Relaxed structures from a DFT study of the Σ29 (730)[001] symmetric tilt grain boundary in bcc Nb

They can include metastable forms and reference structures, such as a clean host or a free molecule. Learned potentials proposed many of the starting structures, and made any amorphous part.

One form of the boundary (Nb58), relaxed in r2SCAN:
{"group": "P2_1", "cell": {"a": 3.303, "b": 25.559, "c": 12.687, "beta": 97.48}, "sites": [["Nb", "2a", 0.0098, 0.775, 0.1173], ["Nb", "2a", 0.0211, 0.6131, 0.2338], ["Nb", "2a", 0.0213, 0.9939, 0.8677], ["Nb", "2a", 0.0392, 0.726, 0.3511], ["Nb", "2a", 0.0483, 0.8738, 0.964], ["Nb", "2a", 0.0616, 0.1737, 0.0055], ["Nb", "2a", 0.0702, 0.815, 0.7321], ["Nb", "2a", 0.0726, 0.445, 0.3698], ["Nb", "2a", 0.1326, 0.055, 0.1017], ["Nb", "2a", 0.135, 0.5651, 0.4801], ["Nb", "2a", 0.18, 0.6872, 0.5884], ["Nb", "2a", 0.1942, 0.9384, 0.2092], ["Nb", "2a", 0.2038, 0.4019, 0.6153], ["Nb", "2a", 0.2399, 0.2226, 0.2394], ["Nb", "2a", 0.2679, 0.5207, 0.7257], ["Nb", "2a", 0.2712, 0.2759, 0.4732], ["Nb", "2a", 0.277, 0.1046, 0.3419], ["Nb", "2a", 0.3283, 0.9834, 0.4536], ["Nb", "2a", 0.3319, 0.6401, 0.8297], ["Nb", "2a", 0.3577, 0.816, 0.3234], ["Nb", "2a", 0.3646, 0.3593, 0.8581], ["Nb", "2a", 0.3828, 0.8653, 0.5596], ["Nb", "2a", 0.3994, 0.1459, 0.5847], ["Nb", "2a", 0.4023, 0.4663, 0.9676], ["Nb", "2a", 0.4517, 0.5825, 0.0634], ["Nb", "2a", 0.4517, 0.0276, 0.6986], ["Nb", "2a", 0.4632, 0.7756, 0.9268], ["Nb", "2a", 0.4946, 0.6957, 0.1724], ["Nb", "2a", 0.496, 0.4056, 0.2007]]}

One form of the boundary (Nb58), relaxed in r2SCAN:
{"group": "C222_1", "cell": {"a": 3.303, "b": 25.158, "c": 25.669}, "sites": [["Nb", "4a", 0.2239, 0.5, 0], ["Nb", "4b", 0, 0.3938, 0.25], ["Nb", "4b", 0, 0.4143, 0.75], ["Nb", "8c", 0.1818, 0.14, 0.8404], ["Nb", "8c", 0.187, 0.0184, 0.7976], ["Nb", "8c", 0.1952, 0.068, 0.3414], ["Nb", "8c", 0.1974, 0.4454, 0.121], ["Nb", "8c", 0.2096, 0.3436, 0.6279], ["Nb", "8c", 0.2121, 0.1851, 0.2914], ["Nb", "8c", 0.2275, 0.0894, 0.9603], ["Nb", "8c", 0.2389, 0.291, 0.5135], ["Nb", "8c", 0.239, 0.3252, 0.0745], ["Nb", "8c", 0.24, 0.2774, 0.1987], ["Nb", "8c", 0.241, 0.2435, 0.3962], ["Nb", "8c", 0.2413, 0.0332, 0.0796], ["Nb", "8c", 0.2422, 0.1239, 0.455]]}

One form of the boundary (Nb58), relaxed in r2SCAN:
{"group": "P2_1", "cell": {"a": 3.303, "b": 25.559, "c": 12.687, "beta": 97.48}, "sites": [["Nb", "2a", 0.01, 0.6693, 0.1173], ["Nb", "2a", 0.0211, 0.8313, 0.2337], ["Nb", "2a", 0.0215, 0.4504, 0.8678], ["Nb", "2a", 0.0393, 0.7183, 0.3511], ["Nb", "2a", 0.0485, 0.5705, 0.9641], ["Nb", "2a", 0.0614, 0.2706, 0.0056], ["Nb", "2a", 0.0702, 0.6294, 0.7322], ["Nb", "2a", 0.0724, 0.9994, 0.3697], ["Nb", "2a", 0.1326, 0.3893, 0.1017], ["Nb", "2a", 0.1349, 0.8793, 0.48], ["Nb", "2a", 0.1801, 0.7572, 0.5884], ["Nb", "2a", 0.1943, 0.5059, 0.2093], ["Nb", "2a", 0.2036, 0.0425, 0.6152], ["Nb", "2a", 0.2399, 0.2217, 0.2394], ["Nb", "2a", 0.2678, 0.9236, 0.7256], ["Nb", "2a", 0.271, 0.1684, 0.4732], ["Nb", "2a", 0.277, 0.3398, 0.342], ["Nb", "2a", 0.3284, 0.4609, 0.4537], ["Nb", "2a", 0.332, 0.8042, 0.8296], ["Nb", "2a", 0.3578, 0.6283, 0.3234], ["Nb", "2a", 0.3644, 0.085, 0.8581], ["Nb", "2a", 0.383, 0.579, 0.5596], ["Nb", "2a", 0.3994, 0.2985, 0.5848], ["Nb", "2a", 0.4022, 0.9781, 0.9675], ["Nb", "2a", 0.4517, 0.8619, 0.0633], ["Nb", "2a", 0.4519, 0.4167, 0.6986], ["Nb", "2a", 0.4634, 0.6687, 0.9268], ["Nb", "2a", 0.4947, 0.7486, 0.1724], ["Nb", "2a", 0.4958, 0.0387, 0.2006]]}

One form of the boundary (Nb58), relaxed in r2SCAN:
{"group": "P2_1", "cell": {"a": 3.303, "b": 25.559, "c": 12.687, "beta": 97.48}, "sites": [["Nb", "2a", 0.0008, 0.7433, 0.7607], ["Nb", "2a", 0.0153, 0.5275, 0.2092], ["Nb", "2a", 0.031, 0.9109, 0.8985], ["Nb", "2a", 0.0342, 0.1499, 0.6767], ["Nb", "2a", 0.0564, 0.7922, 0.9946], ["Nb", "2a", 0.0649, 0.3614, 0.3418], ["Nb", "2a", 0.0841, 0.0922, 0.0361], ["Nb", "2a", 0.1082, 0.6909, 0.1173], ["Nb", "2a", 0.1255, 0.4825, 0.4535], ["Nb", "2a", 0.1536, 0.972, 0.1324], ["Nb", "2a", 0.1771, 0.6007, 0.5595], ["Nb", "2a", 0.1851, 0.3201, 0.5846], ["Nb", "2a", 0.2018, 0.19, 0.4733], ["Nb", "2a", 0.2128, 0.8529, 0.2339], ["Nb", "2a", 0.2469, 0.4384, 0.6984], ["Nb", "2a", 0.2955, 0.5603, 0.7992], ["Nb", "2a", 0.297, 0.021, 0.3699], ["Nb", "2a", 0.312, 0.7399, 0.3511], ["Nb", "2a", 0.3218, 0.2702, 0.8275], ["Nb", "2a", 0.3378, 0.151, 0.268], ["Nb", "2a", 0.3451, 0.9009, 0.4802], ["Nb", "2a", 0.3882, 0.3835, 0.9365], ["Nb", "2a", 0.4086, 0.7787, 0.5885], ["Nb", "2a", 0.4112, 0.064, 0.6154], ["Nb", "2a", 0.435, 0.4997, 0.0323], ["Nb", "2a", 0.4577, 0.9452, 0.7258], ["Nb", "2a", 0.464, 0.6903, 0.9267], ["Nb", "2a", 0.4932, 0.1066, 0.8582], ["Nb", "2a", 0.4981, 0.8259, 0.8298]]}

The cleaved cell (Nb58), relaxed in r2SCAN:
58
Lattice="3.3034 0 0 1.6517 12.5791 0 0 0 38.6693" pbc="T T F"
Nb 2.482 6.948 7.166
Nb 4.093 12.195 7.622
Nb 0.815 4.845 7.769
Nb 2.462 10.075 8.232
Nb 2.445 2.733 8.598
Nb 4.127 7.858 9.062
Nb 0.785 0.463 9.52
Nb 2.474 5.66 9.906
Nb 4.093 10.88 10.418
Nb 0.814 3.518 10.745
Nb 2.462 8.705 11.276
Nb 2.442 1.351 11.664
Nb 4.133 6.549 12.085
Nb 2.425 11.707 12.614
Nb 2.487 4.38 12.895
Nb 4.092 9.52 13.477
Nb 0.819 2.211 13.788
Nb 2.474 7.384 14.299
Nb 4.084 12.565 14.707
Nb 0.853 5.278 15.071
Nb 2.405 10.345 15.695
Nb 2.531 3.103 15.905
Nb 4.077 8.21 16.569
Nb 0.838 0.813 16.786
Nb 2.494 6.149 17.338
Nb 3.991 11.2 17.821
Nb 0.965 3.946 18.01
Nb 2.681 1.717 18.813
Nb 2.271 9.073 18.797
Nb 4.085 7.008 19.761
Nb 2.32 12.13 19.892
Nb 2.602 4.704 20.055
Nb 1.639 2.233 21.121
Nb 3.341 9.945 21.13
Nb 0.705 4.766 22.193
Nb 4.348 12.195 22.322
Nb 2.513 7.074 22.438
Nb 0.63 1.808 23.448
Nb 4.366 9.145 23.459
Nb 2.346 4.05 24.264
Nb 2.641 11.298 24.415
Nb 4.115 6.227 24.901
Nb 2.477 0.924 25.463
Nb 2.53 8.279 25.67
Nb 0.776 3.226 26.354
Nb 4.209 10.449 26.503
Nb 2.453 5.397 27.233
Nb 0.883 0.106 27.49
Nb 4.132 7.491 27.948
Nb 2.491 2.341 28.482
Nb 2.521 9.609 28.72
Nb 0.818 4.497 29.424
Nb 4.196 11.794 29.595
Nb 2.468 6.726 30.209
Nb 0.88 1.462 30.567
Nb 4.154 8.828 30.922
Nb 2.503 3.557 31.289
Nb 2.546 10.919 31.503

The cleaved cell (Nb58), relaxed in r2SCAN:
58
Lattice="3.3034 0 0 1.6517 12.5791 0 0 0 38.6693" pbc="T T F"
Nb 2.428 2.498 6.965
Nb 4.104 7.818 7.303
Nb 0.766 0.412 7.621
Nb 2.451 5.695 7.903
Nb 4.07 10.9 8.434
Nb 0.788 3.449 8.822
Nb 2.443 8.666 9.233
Nb 2.42 1.253 9.757
Nb 4.109 6.515 10.067
Nb 2.405 11.676 10.633
Nb 2.461 4.359 10.952
Nb 4.076 9.507 11.459
Nb 0.787 2.17 11.879
Nb 2.459 7.357 12.3
Nb 4.05 12.494 12.779
Nb 0.826 5.247 13.076
Nb 2.381 10.293 13.729
Nb 2.501 3.058 13.943
Nb 4.055 8.172 14.571
Nb 0.81 0.753 14.848
Nb 2.468 6.105 15.346
Nb 3.961 11.143 15.873
Nb 0.935 3.893 16.033
Nb 2.648 1.665 16.847
Nb 2.246 9.026 16.815
Nb 4.065 6.967 17.787
Nb 2.274 12.078 17.954
Nb 2.564 4.665 18.076
Nb 1.616 2.171 19.163
Nb 3.304 9.891 19.177
Nb 0.673 4.686 20.199
Nb 4.312 12.136 20.381
Nb 2.489 7.013 20.458
Nb 0.604 1.735 21.503
Nb 4.343 9.088 21.497
Nb 2.313 3.969 22.264
Nb 2.621 11.246 22.48
Nb 4.081 6.161 22.898
Nb 2.449 0.877 23.542
Nb 2.502 8.228 23.675
Nb 0.748 3.155 24.405
Nb 4.181 10.392 24.577
Nb 2.412 5.301 25.198
Nb 0.845 0.067 25.586
Nb 4.088 7.406 25.929
Nb 2.454 2.313 26.568
Nb 2.477 9.567 26.704
Nb 0.78 4.473 27.43
Nb 4.145 11.808 27.677
Nb 2.438 6.572 28.174
Nb 0.828 1.444 28.687
Nb 4.109 8.741 28.902
Nb 2.457 3.696 29.608
Nb 2.48 10.877 29.764
Nb 0.79 5.801 30.369
Nb 2.494 0.466 30.531
Nb 2.45 7.911 31.098
Nb 4.118 9.962 31.705
